Relaxed point defects in MoTe2 (R3m)

Each is one defect in a periodic cell, named by the atoms that it adds and removes. Nearby atoms may have rearranged, and its site needn't be the most stable one. Unless it was free, the lattice is the bulk crystal's, which may come from another functional.

One Te vacancy (Mo16Te31, charge -3, atomic moments summing to 0.9 μB), loosely relaxed in r2SCAN+rVV10:
47
Lattice="7.0929 -4.0951 -7.1121 0 8.1902 -7.1121 7.0929 4.0951 7.1121" pbc="T T T"
Te 8.876 1.126 -8.955
Te 10.565 4.033 -8.94
Te 3.62 4.112 -8.898
Te 5.339 7.066 -8.897
Te 5.448 1.218 -8.784
Te 8.785 6.954 -8.803
Mo 8.873 -0.968 -7.143
Mo 10.607 2.056 -7.069
Mo 1.783 5.12 -7.125
Mo 12.356 5.114 -7.132
Mo 7.354 2.206 -7.025
Mo 8.856 4.833 -7.028
Mo 5.262 5.123 -6.991
Te 7.085 -2.036 -5.379
Te 5.389 1.089 -5.392
Te 8.85 7.079 -5.393
Te 1.744 7.186 -5.353
Te 12.398 7.178 -5.359
Te 3.496 4.111 -5.275
Te 5.285 7.195 -5.302
Te 8.891 0.993 -5.239
Te 7.025 4.136 -5.189
Te 10.676 4.09 -5.245
Te 7.099 2.022 -1.809
Te 3.559 2.062 -1.81
Te 10.636 2.052 -1.826
Te 5.309 5.138 -1.757
Te 8.898 5.122 -1.818
Te 7.085 8.17 -1.779
Mo 3.545 0.003 -0.029
Mo 7.033 0 -0.011
Mo 10.635 0 -0.033
Mo 5.347 3.063 -0.016
Mo 8.878 3.075 -0.027
Mo 12.4 3.084 -0.032
Mo 7.143 6.105 -0.003
Mo 10.575 6.204 0.013
Te 7.114 2.036 1.779
Te 10.644 2.045 1.761
Te 3.543 2.055 1.753
Te 5.342 5.106 1.779
Te 8.889 5.094 1.811
Te 7.076 8.193 1.755
Te 5.281 3.053 5.281
Te 8.869 3.059 5.293
Te 7.088 6.183 5.292
Mo 7.076 4.094 7.054

One Mo vacancy (Mo15Te32, charge -4), loosely relaxed in r2SCAN+rVV10:
47
Lattice="7.0929 -4.0951 -7.1121 0 8.1902 -7.1121 7.0929 4.0951 7.1121" pbc="T T T"
Te 7.131 -1.958 -8.903
Te 7.084 4.116 -8.853
Te 12.497 7.133 -8.712
Te 1.572 7.233 -8.601
Mo 5.321 -0.902 -7.123
Mo 8.917 -0.879 -7.121
Mo 7.096 1.989 -7.133
Mo 3.641 2.114 -7.129
Mo 10.562 2.096 -7.123
Mo 12.305 4.945 -7.114
Mo 5.245 5.168 -7.121
Mo 8.926 5.157 -7.12
Mo 7.092 8.077 -7.119
Mo 10.531 8.143 -7.098
Mo 3.686 8.175 -7.106
Te 1.597 7.204 -5.593
Te 7.129 -1.969 -5.367
Te 7.085 4.105 -5.395
Te 12.461 7.097 -5.447
Te 5.337 1.053 -5.292
Te 8.86 1.065 -5.282
Te 3.584 4.093 -5.257
Te 10.59 4.072 -5.262
Te 5.332 7.145 -5.264
Te 8.85 7.139 -5.268
Te 5.32 -1.037 -1.855
Te 12.427 5.146 -1.856
Te 1.771 5.159 -1.858
Te 3.498 8.175 -1.865
Te 10.667 8.206 -1.875
Te 8.868 -1.041 -1.844
Te 3.522 2.036 -1.772
Te 7.105 2.01 -1.758
Te 10.703 2.012 -1.765
Te 5.31 5.116 -1.76
Te 8.895 5.116 -1.756
Te 7.087 8.181 -1.785
Mo 5.308 3.049 0.002
Mo 8.908 3.04 -0.003
Mo 7.097 6.158 0.005
Mo 8.961 9.042 0.002
Te 3.524 2.046 1.779
Te 7.109 2.008 1.76
Te 10.7 2.029 1.77
Te 5.306 5.12 1.769
Te 8.904 5.12 1.757
Te 7.088 8.181 1.789

One Mo vacancy (Mo15Te32, charge -3, atomic moments summing to 0.9 μB), relaxed in r2SCAN+rVV10:
47
Lattice="7.0929 -4.0951 -7.1121 0 8.1902 -7.1121 7.0929 4.0951 7.1121" pbc="T T T"
Te 7.088 4.118 -8.863
Te 12.535 7.158 -8.668
Te 1.579 7.227 -8.597
Mo 5.335 -0.896 -7.134
Mo 8.889 -0.878 -7.139
Mo 7.097 2.012 -7.133
Mo 3.63 2.108 -7.124
Mo 10.571 2.092 -7.119
Mo 12.314 4.944 -7.099
Mo 5.258 5.162 -7.119
Mo 8.915 5.15 -7.113
Mo 7.091 8.102 -7.112
Mo 10.53 8.143 -7.095
Mo 3.688 8.172 -7.115
Te 7.117 -2.058 -5.482
Te 1.633 7.157 -5.546
Te 7.085 4.108 -5.374
Te 12.453 7.082 -5.415
Te 5.337 1.058 -5.294
Te 8.859 1.062 -5.288
Te 3.587 4.089 -5.255
Te 10.587 4.069 -5.256
Te 5.328 7.145 -5.262
Te 8.85 7.137 -5.26
Te 5.333 -1.042 -1.857
Te 0.026 2.191 -1.879
Te 1.772 5.177 -1.861
Te 12.424 5.163 -1.854
Te 3.505 8.185 -1.854
Te 10.666 8.205 -1.866
Te 8.863 -1.044 -1.838
Te 3.517 2.039 -1.783
Te 7.102 2.018 -1.76
Te 10.7 2.013 -1.768
Te 5.31 5.119 -1.762
Te 8.89 5.116 -1.756
Te 7.085 8.175 -1.781
Mo 8.902 3.042 -0.001
Mo 5.306 3.053 -0.001
Mo 7.095 6.152 0.014
Mo 8.953 9.035 0.01
Te 3.51 2.05 1.772
Te 7.102 2.017 1.765
Te 10.701 2.039 1.773
Te 5.3 5.117 1.774
Te 8.906 5.119 1.764
Te 7.089 8.174 1.798

One Mo vacancy (Mo15Te32, charge -5, atomic moments summing to 0.6 μB), loosely relaxed in r2SCAN+rVV10:
47
Lattice="7.0929 -4.0951 -7.1121 0 8.1902 -7.1121 7.0929 4.0951 7.1121" pbc="T T T"
Te 7.114 -1.966 -8.916
Te 7.087 4.109 -8.854
Te 1.667 7.198 -8.701
Te 12.48 7.157 -8.744
Mo 5.313 -0.894 -7.123
Mo 8.9 -0.873 -7.127
Mo 7.096 1.973 -7.138
Mo 3.65 2.108 -7.132
Mo 10.543 2.097 -7.131
Mo 1.895 4.977 -7.107
Mo 12.285 4.985 -7.107
Mo 5.247 5.169 -7.125
Mo 8.929 5.161 -7.122
Mo 3.693 8.146 -7.109
Mo 7.089 8.084 -7.123
Mo 10.525 8.135 -7.093
Te 1.709 7.161 -5.463
Te 7.115 -2.016 -5.396
Te 7.088 4.1 -5.405
Te 12.393 7.094 -5.351
Te 5.339 1.048 -5.286
Te 8.854 1.056 -5.28
Te 3.591 4.082 -5.261
Te 10.589 4.071 -5.267
Te 5.341 7.143 -5.258
Te 8.843 7.141 -5.263
Te 5.332 -1.038 -1.864
Te 12.427 5.138 -1.866
Te 1.763 5.151 -1.874
Te 3.506 8.186 -1.866
Te 10.668 8.198 -1.875
Te 8.867 -1.035 -1.844
Te 3.512 2.022 -1.764
Te 7.101 2.017 -1.759
Te 10.695 2.007 -1.757
Te 5.309 5.126 -1.759
Te 8.887 5.124 -1.754
Te 7.088 8.219 -1.764
Mo 8.901 3.044 0.001
Mo 5.302 3.051 -0.001
Mo 7.093 6.173 0.006
Te 3.509 2.034 1.763
Te 7.098 2.017 1.763
Te 10.695 2.027 1.769
Te 5.298 5.128 1.763
Te 8.898 5.129 1.757
Te 7.088 8.22 1.771

One interstitial Te atom (Mo16Te33, charge -2), loosely relaxed in r2SCAN+rVV10:
49
Lattice="7.0929 -4.0951 -7.1121 0 8.1902 -7.1121 7.0929 4.0951 7.1121" pbc="T T T"
Te 7.157 4.129 -8.902
Te 12.397 7.296 -7.977
Mo 8.782 -0.996 -7.221
Mo 7.078 2.012 -7.201
Mo 10.559 2.128 -7.226
Mo 5.317 5.165 -7.194
Mo 3.553 8.011 -7.221
Mo 7.088 7.977 -7.243
Mo 5.31 -0.93 -7.129
Mo 8.946 5.18 -7.09
Mo 12.416 4.908 -6.874
Mo 0.368 8.277 -6.891
Mo 10.242 8.301 -6.912
Te 8.857 1.025 -5.402
Te 3.559 4.077 -5.414
Te 7.073 4.077 -5.418
Te 5.321 7.132 -5.362
Te 7.089 -1.898 -5.282
Te 5.314 1.095 -5.345
Te 10.543 4.003 -5.224
Te 8.687 7.093 -5.159
Te 1.954 7.102 -5.149
Te 12.4 7.219 -5.106
Te 5.307 -1.083 -1.957
Te 8.962 -1.043 -1.87
Te 3.489 1.98 -1.882
Te 7.141 1.977 -1.88
Te 1.753 5.122 -1.912
Te 8.878 5.13 -1.921
Te 12.405 5.118 -1.897
Te 5.316 5.186 -1.891
Te 10.703 1.995 -1.802
Te 14.116 1.982 -1.776
Te 10.558 8.226 -1.781
Te 3.625 8.31 -1.783
Te 7.011 8.311 -1.78
Mo 5.306 3.062 -0.169
Mo 8.966 3.114 -0.122
Mo 10.643 6.105 -0.087
Mo 7.171 6.22 -0.108
Mo 8.772 9.281 0.036
Te 7.192 1.933 1.461
Te 3.465 1.961 1.522
Te 5.312 5.2 1.539
Te 8.868 5.118 1.714
Te 10.634 2.202 1.833
Te 7.18 8.094 1.9
Te 5.457 2.957 3.698
Te 8.768 3.063 5.27

One interstitial Te atom (Mo16Te33, charge -1, atomic moments summing to 0.9 μB), loosely relaxed in r2SCAN+rVV10:
49
Lattice="7.0929 -4.0951 -7.1121 0 8.1902 -7.1121 7.0929 4.0951 7.1121" pbc="T T T"
Mo 7.251 4.183 -14.012
Te 7.098 4.142 -8.895
Te 1.773 7.184 -8.778
Te 12.306 7.249 -8.231
Mo 7.08 7.929 -7.291
Mo 8.799 -1.042 -7.19
Mo 7.071 2.051 -7.179
Mo 10.614 2.108 -7.19
Mo 5.267 5.167 -7.146
Mo 8.919 5.19 -7.106
Mo 1.744 5.134 -7.013
Mo 12.386 4.973 -6.895
Te 5.299 1.045 -5.384
Te 8.842 1.03 -5.407
Te 7.066 4.103 -5.394
Te 3.569 4.075 -5.311
Te 5.351 7.166 -5.32
Te 7.084 -1.926 -5.247
Te 10.543 4.024 -5.234
Te 8.702 7.14 -5.22
Te 1.899 7.18 -5.19
Te 12.321 7.239 -5.195
Te 5.236 -1.068 -1.922
Te 8.922 -1.065 -1.919
Te 3.449 1.999 -1.91
Te 7.104 2.018 -1.926
Te 10.707 2.001 -1.895
Te 1.747 5.123 -1.85
Te 5.304 5.229 -1.923
Te 8.845 5.21 -1.914
Te 12.378 5.109 -1.819
Te 10.561 8.233 -1.775
Te 3.611 8.285 -1.775
Te 7.062 8.216 -1.669
Mo 5.159 3.166 -0.23
Mo 9.063 3.184 -0.193
Mo 3.628 0.011 0.009
Mo 12.395 3.047 -0.017
Mo 7.095 6.095 0.002
Mo 10.587 6.156 -0.043
Mo 10.28 0.142 0.128
Te 7.147 2.004 1.119
Te 3.529 2.117 1.675
Te 5.247 5.1 1.687
Te 10.594 2.176 1.838
Te 8.866 5.088 1.755
Te 7.129 8.091 1.913
Te 6.241 2.559 3.572
Te 7.043 6.047 5.325

One interstitial Mo atom (Mo17Te32, charge +4, atomic moments summing to 1.8 μB), relaxed in r2SCAN+rVV10:
49
Lattice="7.0929 -4.0951 -7.1121 0 8.1902 -7.1121 7.0929 4.0951 7.1121" pbc="T T T"
Mo 8.87 5.128 -10.446
Te 6.983 4.025 -8.893
Mo 8.87 5.118 -7.251
Mo 5.314 -1.023 -7.081
Mo 7.12 1.986 -7.144
Mo 3.56 2.056 -7.077
Mo 1.775 5.108 -7.075
Mo 5.279 5.165 -7.146
Te 7.112 4.105 -5.406
Te 10.623 4.105 -5.403
Te 8.867 7.146 -5.407
Te 7.132 -2.074 -5.333
Te 5.341 1.031 -5.301
Te 8.868 1.021 -5.309
Te 3.568 4.103 -5.295
Te 1.776 7.207 -5.336
Te 5.32 7.167 -5.316
Te 12.415 7.167 -5.315
Te 5.291 -1.007 -1.853
Te 8.867 -0.881 -1.786
Te 3.562 2.056 -1.794
Te 7.083 2.107 -1.788
Te 10.652 2.106 -1.786
Te 14.173 2.055 -1.793
Te 1.776 5.075 -1.849
Te 5.361 5.082 -1.784
Te 8.868 5.124 -1.758
Te 12.375 5.082 -1.783
Te 3.662 8.119 -1.78
Te 7.148 8.172 -1.786
Te 10.586 8.172 -1.786
Te 8.867 11.236 -1.793
Mo 3.565 -0.014 -0.034
Mo 7.032 0.014 -0.033
Mo 10.703 0.013 -0.032
Mo 1.776 3.087 -0.023
Mo 5.329 3.072 0.031
Mo 8.868 3.062 0.034
Mo 3.525 6.082 -0.032
Mo 7.084 6.152 0.035
Mo 5.364 9.26 -0.032
Te 3.513 2.02 1.777
Te 7.097 2.025 1.814
Te 10.639 2.025 1.814
Te 5.303 5.126 1.812
Te 8.868 5.12 1.829
Te 7.074 8.198 1.817
Te 5.351 3.088 5.261
Mo 7.08 4.081 7.08

One interstitial Mo atom (Mo17Te32, charge +2), relaxed in r2SCAN+rVV10:
49
Lattice="7.0929 -4.0951 -7.1121 0 8.1902 -7.1121 7.0929 4.0951 7.1121" pbc="T T T"
Te 8.866 1.186 -9.024
Te 5.319 1.037 -8.886
Te 3.551 4.089 -8.887
Te 7.09 4.1 -8.873
Te 10.644 4.101 -8.875
Te 8.867 7.179 -8.865
Mo 8.868 -0.608 -7.108
Mo 7.118 2.041 -7.095
Mo 10.617 2.042 -7.096
Mo 3.573 2.062 -7.09
Mo 8.868 5.123 -7.089
Mo 5.318 5.156 -7.095
Mo 12.416 5.156 -7.095
Mo 3.922 7.946 -7.113
Mo 13.814 7.946 -7.108
Mo 7.057 8.191 -7.099
Mo 10.678 8.192 -7.098
Te 7.063 -2.02 -5.338
Te 5.322 1.04 -5.293
Te 3.559 4.091 -5.29
Te 7.087 4.099 -5.308
Te 10.648 4.098 -5.308
Te 1.773 7.123 -5.318
Te 8.866 7.186 -5.32
Te 8.868 1.177 -5.173
Te 5.445 7.1 -5.157
Te 12.287 7.099 -5.155
Te 5.453 -1.1 -1.939
Te 7.101 2.046 -1.786
Te 10.634 2.045 -1.786
Te 3.591 2.081 -1.764
Te 14.143 2.082 -1.762
Te 5.322 5.133 -1.776
Te 7.088 8.184 -1.776
Te 8.867 11.2 -1.778
Te 8.867 5.112 -1.746
Mo 1.775 0.994 0
Mo 8.869 3.025 0.018
Mo 5.392 3.101 0.016
Mo 12.343 3.101 0.019
Mo 7.07 6.158 0.022
Mo 8.867 9.154 0.023
Te 7.103 2.04 1.822
Te 10.632 2.04 1.823
Te 3.58 2.076 1.773
Te 5.319 5.135 1.819
Te 8.867 5.109 1.792
Te 7.082 8.186 1.822
Te 5.189 2.998 5.176

One interstitial Mo atom (Mo17Te32, charge +3, atomic moments summing to 2.7 μB), loosely relaxed in r2SCAN+rVV10:
49
Lattice="7.0929 -4.0951 -7.1121 0 8.1902 -7.1121 7.0929 4.0951 7.1121" pbc="T T T"
Mo 8.868 5.118 -10.518
Te 6.981 4.029 -8.902
Mo 8.869 5.119 -7.215
Mo 5.307 -1.02 -7.088
Mo 7.123 1.993 -7.124
Mo 3.559 2.059 -7.081
Mo 1.775 5.097 -7.08
Mo 5.285 5.165 -7.126
Te 7.122 -2.066 -5.351
Te 7.115 4.108 -5.386
Te 10.621 4.108 -5.383
Te 8.867 7.144 -5.39
Te 1.777 7.196 -5.355
Te 5.331 1.031 -5.299
Te 8.868 1.019 -5.299
Te 3.565 4.099 -5.293
Te 5.322 7.17 -5.312
Te 12.414 7.171 -5.312
Te 5.301 -1.016 -1.848
Te 8.867 -0.899 -1.8
Te 3.564 2.059 -1.798
Te 7.083 2.086 -1.789
Te 10.652 2.085 -1.789
Te 14.172 2.058 -1.797
Te 1.775 5.095 -1.843
Te 5.348 5.095 -1.779
Te 8.867 5.124 -1.76
Te 12.387 5.095 -1.779
Te 3.662 8.123 -1.79
Te 7.135 8.179 -1.783
Te 10.599 8.178 -1.784
Te 8.867 11.234 -1.794
Mo 3.569 -0.012 -0.038
Mo 7.04 0.006 -0.023
Mo 10.696 0.006 -0.023
Mo 1.776 3.096 -0.029
Mo 5.337 3.076 0.024
Mo 8.868 3.058 0.022
Mo 3.521 6.089 -0.011
Mo 7.084 6.154 0.031
Mo 5.358 9.259 -0.013
Te 3.523 2.028 1.76
Te 7.101 2.027 1.809
Te 10.634 2.027 1.809
Te 5.312 5.126 1.814
Te 8.868 5.114 1.82
Te 7.078 8.194 1.819
Te 5.34 3.079 5.266
Mo 7.076 4.083 7.075

One interstitial Mo atom (Mo17Te32, charge +1, atomic moments summing to 0.9 μB), relaxed in r2SCAN+rVV10:
49
Lattice="7.0929 -4.0951 -7.1121 0 8.1902 -7.1121 7.0929 4.0951 7.1121" pbc="T T T"
Te 5.32 1.045 -8.885
Te 3.553 4.096 -8.888
Te 7.094 4.094 -8.87
Te 10.639 4.094 -8.87
Te 8.868 7.171 -8.878
Mo 8.868 -0.593 -7.111
Mo 7.142 2.027 -7.096
Mo 10.593 2.026 -7.097
Mo 3.575 2.071 -7.088
Mo 8.868 5.125 -7.092
Mo 5.329 5.164 -7.096
Mo 12.407 5.164 -7.096
Mo 3.924 7.947 -7.111
Mo 13.812 7.946 -7.107
Mo 7.077 8.173 -7.099
Mo 10.659 8.174 -7.097
Te 7.056 -2.025 -5.348
Te 5.326 1.046 -5.291
Te 3.563 4.097 -5.286
Te 7.093 4.092 -5.315
Te 10.641 4.091 -5.316
Te 1.774 7.13 -5.328
Te 8.867 7.176 -5.307
Te 8.868 1.167 -5.154
Te 5.46 7.098 -5.162
Te 12.272 7.097 -5.16
Te 5.466 -1.099 -1.934
Te 1.773 5.272 -1.939
Te 7.102 2.043 -1.781
Te 10.633 2.043 -1.78
Te 3.597 2.079 -1.76
Te 14.137 2.08 -1.758
Te 5.32 5.14 -1.774
Te 7.086 8.191 -1.777
Te 8.867 11.204 -1.77
Te 8.867 5.117 -1.737
Mo 1.775 1.002 -0.005
Mo 8.868 3.026 0.022
Mo 5.396 3.112 0.017
Mo 12.338 3.112 0.019
Mo 7.067 6.167 0.024
Mo 8.867 9.152 0.025
Te 7.102 2.037 1.82
Te 10.632 2.038 1.822
Te 3.586 2.071 1.763
Te 5.315 5.142 1.82
Te 8.867 5.116 1.792
Te 7.078 8.192 1.826
Te 5.177 2.998 5.181

Te in place of one Mo atom (Mo15Te33, charge +2), relaxed in r2SCAN+rVV10:
48
Lattice="7.0929 -4.0951 -7.1121 0 8.1902 -7.1121 7.0929 4.0951 7.1121" pbc="T T T"
Te 7.094 4.085 -8.86
Te 7.094 -1.972 -8.623
Mo 7.094 1.953 -7.126
Mo 3.625 2.071 -7.116
Mo 10.563 2.07 -7.113
Mo 1.872 5.053 -7.075
Mo 5.278 5.147 -7.112
Mo 8.908 5.147 -7.108
Mo 12.314 5.052 -7.07
Mo 7.094 8.128 -7.122
Te 7.092 -1.997 -5.729
Te 7.092 4.072 -5.373
Te 3.606 4.048 -5.27
Te 10.579 4.046 -5.265
Te 5.403 7.15 -5.267
Te 8.782 7.15 -5.262
Te 5.334 1.066 -5.247
Te 8.85 1.061 -5.245
Te 2.143 7.106 -5.185
Te 12.047 7.104 -5.182
Te 2.065 -1.067 -1.86
Te 5.402 -1.053 -1.86
Te 8.79 -1.053 -1.854
Te 12.118 -1.07 -1.857
Te 1.775 5.199 -1.901
Te 12.411 5.193 -1.901
Te 7.094 2.042 -1.765
Te 3.594 2.066 -1.83
Te 10.592 2.063 -1.827
Te 8.872 5.149 -1.763
Te 5.312 5.152 -1.763
Te 3.523 8.174 -1.809
Te 7.09 8.224 -1.775
Te 10.661 8.174 -1.812
Mo 3.749 0.012 -0.015
Mo 10.441 0.012 -0.008
Mo 5.307 3.078 -0.006
Mo 8.882 3.076 -0.003
Mo 1.941 3.279 -0.046
Mo 12.245 3.278 -0.04
Mo 7.093 6.195 0.012
Te 7.093 11.307 0.086
Te 7.092 2.044 1.762
Te 3.568 2.069 1.784
Te 10.618 2.068 1.79
Te 5.305 5.139 1.771
Te 8.882 5.141 1.77
Te 7.094 8.18 1.851

Te in place of one Mo atom (Mo15Te33, charge +4), relaxed in r2SCAN+rVV10:
48
Lattice="7.0929 -4.0951 -7.1121 0 8.1902 -7.1121 7.0929 4.0951 7.1121" pbc="T T T"
Te 7.096 -1.762 -8.873
Te 1.955 7.035 -8.884
Te 12.237 7.036 -8.884
Te 7.095 4.113 -8.837
Te 7.095 -4.048 -7.093
Mo 5.204 -0.796 -7.11
Mo 8.992 -0.797 -7.112
Mo 3.596 2.027 -7.113
Mo 7.097 1.974 -7.112
Mo 10.597 2.027 -7.117
Mo 5.237 5.175 -7.119
Mo 8.956 5.175 -7.121
Mo 7.098 8.09 -7.117
Te 7.098 -1.748 -5.351
Te 7.098 4.121 -5.396
Te 3.584 4.035 -5.272
Te 10.609 4.034 -5.274
Te 1.973 7.025 -5.344
Te 12.215 7.02 -5.345
Te 5.315 1.109 -5.22
Te 8.88 1.108 -5.222
Te 8.827 7.15 -5.246
Te 5.367 7.151 -5.248
Te 5.37 -1.038 -1.876
Te 8.822 -1.037 -1.877
Te 1.781 5.199 -1.889
Te 12.41 5.199 -1.887
Te 3.512 8.124 -1.853
Te 10.68 8.124 -1.85
Te 3.537 2.048 -1.811
Te 10.655 2.049 -1.809
Te 5.32 5.116 -1.807
Te 8.872 5.116 -1.804
Te 7.098 8.152 -1.827
Te 7.097 2.045 -1.734
Mo 3.743 0.009 -0.011
Mo 10.449 0.009 -0.011
Mo 5.265 3.111 0.002
Mo 8.93 3.111 0.004
Mo 7.097 6.14 -0.001
Mo 5.269 9.026 -0.015
Mo 8.925 9.029 -0.011
Te 7.096 2.037 1.743
Te 3.542 2.043 1.806
Te 10.653 2.042 1.806
Te 5.32 5.12 1.81
Te 8.872 5.121 1.812
Te 7.095 8.164 1.808

Te in place of one Mo atom (Mo15Te33, charge -2), relaxed in r2SCAN+rVV10:
48
Lattice="7.0929 -4.0951 -7.1121 0 8.1902 -7.1121 7.0929 4.0951 7.1121" pbc="T T T"
Te 7.093 -1.935 -8.919
Te 3.576 4.077 -8.91
Te 7.093 4.096 -8.907
Te 10.608 4.078 -8.91
Mo 5.294 -0.909 -7.115
Mo 8.893 -0.909 -7.115
Mo 7.092 2.046 -7.114
Mo 3.577 2.058 -7.117
Mo 10.61 2.061 -7.116
Mo 1.84 5.093 -7.11
Mo 5.331 5.13 -7.113
Mo 8.857 5.13 -7.112
Mo 12.344 5.086 -7.108
Mo 3.709 8.148 -7.116
Mo 7.094 8.135 -7.116
Mo 10.479 8.149 -7.114
Te 7.094 -1.927 -5.317
Te 5.327 1.06 -5.282
Te 8.859 1.061 -5.283
Te 3.583 4.067 -5.31
Te 7.093 4.096 -5.323
Te 10.602 4.067 -5.306
Te 5.377 7.146 -5.277
Te 8.809 7.147 -5.275
Te 2.031 7.09 -5.173
Te 12.16 7.089 -5.18
Te 2.019 -1.089 -1.928
Te 12.169 -1.09 -1.918
Te 5.375 -1.046 -1.84
Te 8.813 -1.046 -1.838
Te 3.531 2.043 -1.759
Te 7.092 2.034 -1.777
Te 10.654 2.044 -1.759
Te 5.318 5.119 -1.785
Te 8.865 5.119 -1.785
Te 12.423 5.15 -1.83
Te 1.762 5.151 -1.827
Te 7.091 8.211 -1.773
Mo 5.322 3.072 0.001
Mo 8.864 3.072 0.001
Mo 7.093 6.155 0.006
Te 7.102 11.705 -0.001
Te 10.662 2.042 1.749
Te 3.523 2.04 1.75
Te 7.092 2.035 1.784
Te 5.316 5.121 1.793
Te 8.869 5.121 1.793
Te 7.094 8.215 1.789

Te in place of one Mo atom (Mo15Te33, charge -4), loosely relaxed in r2SCAN+rVV10:
48
Lattice="7.0929 -4.0951 -7.1121 0 8.1902 -7.1121 7.0929 4.0951 7.1121" pbc="T T T"
Te 7.093 -1.946 -8.91
Te 7.093 4.115 -8.848
Mo 5.311 -0.867 -7.128
Mo 8.878 -0.869 -7.128
Mo 7.094 2.008 -7.116
Mo 3.601 2.088 -7.119
Mo 10.584 2.092 -7.12
Mo 1.94 5.109 -7.1
Mo 12.243 5.106 -7.098
Mo 5.245 5.159 -7.111
Mo 8.943 5.157 -7.11
Mo 3.744 8.12 -7.107
Mo 7.094 8.095 -7.119
Mo 10.444 8.118 -7.104
Te 7.094 -1.933 -5.354
Te 7.093 4.107 -5.377
Te 5.33 1.075 -5.271
Te 8.857 1.074 -5.272
Te 3.586 4.061 -5.256
Te 10.599 4.061 -5.252
Te 5.39 7.145 -5.242
Te 8.795 7.144 -5.24
Te 2.067 7.11 -5.135
Te 12.12 7.108 -5.135
Te 2.068 -1.075 -1.96
Te 12.116 -1.077 -1.956
Te 5.377 -1.047 -1.869
Te 8.81 -1.049 -1.867
Te 12.423 5.17 -1.85
Te 7.093 2.03 -1.758
Te 5.312 5.133 -1.778
Te 8.873 5.132 -1.78
Te 1.762 5.169 -1.849
Te 3.52 8.176 -1.848
Te 10.664 8.174 -1.846
Te 3.516 2.031 -1.745
Te 10.67 2.03 -1.743
Te 7.091 8.239 -1.732
Mo 5.304 3.077 0
Mo 8.883 3.078 0.001
Mo 7.095 6.159 0.008
Te 7.095 11.398 -0.007
Te 3.499 2.042 1.727
Te 10.689 2.043 1.727
Te 7.093 2.029 1.764
Te 5.306 5.137 1.786
Te 8.88 5.136 1.789
Te 7.093 8.231 1.769

Te in place of one Mo atom (Mo15Te33, charge +1, atomic moments summing to 0.6 μB), relaxed in r2SCAN+rVV10:
48
Lattice="7.0929 -4.0951 -7.1121 0 8.1902 -7.1121 7.0929 4.0951 7.1121" pbc="T T T"
Te 7.092 -1.913 -8.861
Te 7.093 4.095 -8.878
Mo 7.094 2.005 -7.124
Mo 3.589 2.069 -7.116
Mo 10.597 2.069 -7.115
Mo 1.861 5.076 -7.079
Mo 5.296 5.143 -7.109
Mo 8.891 5.144 -7.109
Mo 12.325 5.072 -7.077
Mo 7.094 8.128 -7.117
Mo 10.451 8.186 -7.113
Te 7.094 -2.028 -5.597
Te 7.093 4.084 -5.351
Te 5.329 1.055 -5.282
Te 8.857 1.054 -5.282
Te 10.588 4.049 -5.277
Te 3.596 4.051 -5.279
Te 5.399 7.147 -5.263
Te 8.788 7.147 -5.262
Te 2.12 7.1 -5.168
Te 12.065 7.096 -5.167
Te 2.053 -1.057 -1.859
Te 12.134 -1.062 -1.859
Te 5.392 -1.048 -1.85
Te 1.776 5.18 -1.863
Te 12.409 5.18 -1.863
Te 8.794 -1.048 -1.85
Te 7.092 2.041 -1.762
Te 3.574 2.058 -1.805
Te 10.612 2.056 -1.804
Te 5.319 5.141 -1.773
Te 8.867 5.141 -1.774
Te 3.529 8.18 -1.803
Te 7.092 8.221 -1.766
Te 10.657 8.181 -1.803
Mo 3.737 -0.001 0.001
Mo 5.305 3.083 -0.002
Mo 8.882 3.083 -0.002
Mo 1.849 3.21 -0.04
Mo 12.339 3.21 -0.04
Mo 7.094 6.175 0.012
Te 7.093 11.417 0.087
Te 7.093 2.041 1.763
Te 3.543 2.067 1.777
Te 10.643 2.065 1.775
Te 5.31 5.134 1.784
Te 8.878 5.133 1.784
Te 7.094 8.189 1.831

Te in place of one Mo atom (Mo15Te33, charge +3, atomic moments summing to 0.9 μB), loosely relaxed in r2SCAN+rVV10:
48
Lattice="7.0929 -4.0951 -7.1121 0 8.1902 -7.1121 7.0929 4.0951 7.1121" pbc="T T T"
Te 7.095 -1.782 -8.889
Te 1.96 7.038 -8.888
Te 12.231 7.039 -8.889
Te 7.095 4.115 -8.835
Te 7.095 -4.06 -7.113
Mo 7.097 1.985 -7.113
Mo 3.599 2.078 -7.114
Mo 10.596 2.079 -7.115
Mo 5.234 5.175 -7.119
Mo 8.96 5.176 -7.12
Mo 7.098 8.094 -7.116
Te 7.097 4.123 -5.398
Te 7.097 -1.782 -5.35
Te 3.594 4.05 -5.25
Te 10.6 4.051 -5.252
Te 1.97 7.033 -5.343
Te 12.218 7.03 -5.344
Te 5.311 1.102 -5.246
Te 8.885 1.102 -5.248
Te 5.366 7.151 -5.25
Te 8.829 7.151 -5.248
Te 5.368 -1.036 -1.872
Te 8.824 -1.036 -1.874
Te 1.788 5.191 -1.864
Te 12.405 5.192 -1.863
Te 3.503 8.14 -1.871
Te 10.688 8.14 -1.87
Te 3.549 2.048 -1.812
Te 7.096 2.03 -1.756
Te 10.643 2.048 -1.813
Te 5.319 5.119 -1.78
Te 8.875 5.118 -1.778
Te 7.097 8.171 -1.815
Mo 3.743 0.013 -0.009
Mo 10.449 0.014 -0.01
Mo 5.288 3.069 0.003
Mo 8.906 3.069 0.003
Mo 1.891 3.25 0
Mo 12.303 3.251 0.001
Mo 7.097 6.162 0.003
Mo 5.242 9.031 -0.011
Mo 8.952 9.033 -0.009
Te 3.55 2.043 1.808
Te 7.096 2.022 1.763
Te 10.642 2.043 1.809
Te 5.316 5.122 1.789
Te 8.876 5.121 1.789
Te 7.095 8.184 1.804
